Relaxed crystal structures

Mg5Ga6 (Cmmm), relaxed in r2SCAN:
{"group": "Cmmm", "cell": {"a": 4.116, "b": 26.848, "c": 3.917}, "sites": [["Mg", "2a", 0, 0, 0], ["Mg", "4i", 0, 0.3782, 0], ["Mg", "4j", 0, 0.1979, 0.5], ["Ga", "4i", 0, 0.2772, 0], ["Ga", "4j", 0, 0.0956, 0.5], ["Ga", "4j", 0, 0.4553, 0.5]]}

Li5Ga6 (Cmmm), relaxed in r2SCAN:
{"group": "Cmmm", "cell": {"a": 4.245, "b": 28.597, "c": 2.943}, "sites": [["Li", "2a", 0, 0, 0], ["Li", "4i", 0, 0.3714, 0], ["Li", "4j", 0, 0.1888, 0.5], ["Ga", "4i", 0, 0.2748, 0], ["Ga", "4j", 0, 0.0922, 0.5], ["Ga", "4j", 0, 0.4558, 0.5]]}

Li6Sr5 (Cmmm), relaxed in r2SCAN:
{"group": "Cmmm", "cell": {"a": 5.153, "b": 35.749, "c": 4.592}, "sites": [["Li", "4i", 0, 0.0405, 0], ["Li", "4i", 0, 0.4147, 0], ["Li", "4j", 0, 0.2256, 0.5], ["Sr", "2c", 0.5, 0, 0.5], ["Sr", "4i", 0, 0.3055, 0], ["Sr", "4j", 0, 0.1186, 0.5]]}

Li6Sr5 (Cmmm), relaxed in PBEsol:
{"group": "Cmmm", "cell": {"a": 5.153, "b": 35.377, "c": 4.376}, "sites": [["Li", "4i", 0, 0.0407, 0], ["Li", "4i", 0, 0.4144, 0], ["Li", "4j", 0, 0.2257, 0.5], ["Sr", "2c", 0.5, 0, 0.5], ["Sr", "4i", 0, 0.306, 0], ["Sr", "4j", 0, 0.1198, 0.5]]}

Mg5Zn6 (Cmmm), relaxed in r2SCAN:
{"group": "Cmmm", "cell": {"a": 4.338, "b": 28.364, "c": 3.113}, "sites": [["Mg", "2a", 0, 0, 0], ["Mg", "4i", 0, 0.373, 0], ["Mg", "4j", 0, 0.1897, 0.5], ["Zn", "4i", 0, 0.2742, 0], ["Zn", "4j", 0, 0.0896, 0.5], ["Zn", "4j", 0, 0.4565, 0.5]]}

Zr5Cu6 (Cmmm), relaxed in r2SCAN:
{"group": "Cmmm", "cell": {"a": 4.129, "b": 28.381, "c": 3.165}, "sites": [["Zr", "2a", 0, 0, 0], ["Zr", "4i", 0, 0.379, 0], ["Zr", "4j", 0, 0.1935, 0.5], ["Cu", "4i", 0, 0.2759, 0], ["Cu", "4j", 0, 0.0886, 0.5], ["Cu", "4j", 0, 0.4583, 0.5]]}

Mg5Cd6 (Cmmm), relaxed in r2SCAN:
{"group": "Cmmm", "cell": {"a": 4.748, "b": 31.016, "c": 3.222}, "sites": [["Mg", "2a", 0, 0, 0], ["Mg", "4i", 0, 0.3697, 0], ["Mg", "4j", 0, 0.1891, 0.5], ["Cd", "4i", 0, 0.2765, 0], ["Cd", "4j", 0, 0.0951, 0.5], ["Cd", "4j", 0, 0.455, 0.5]]}
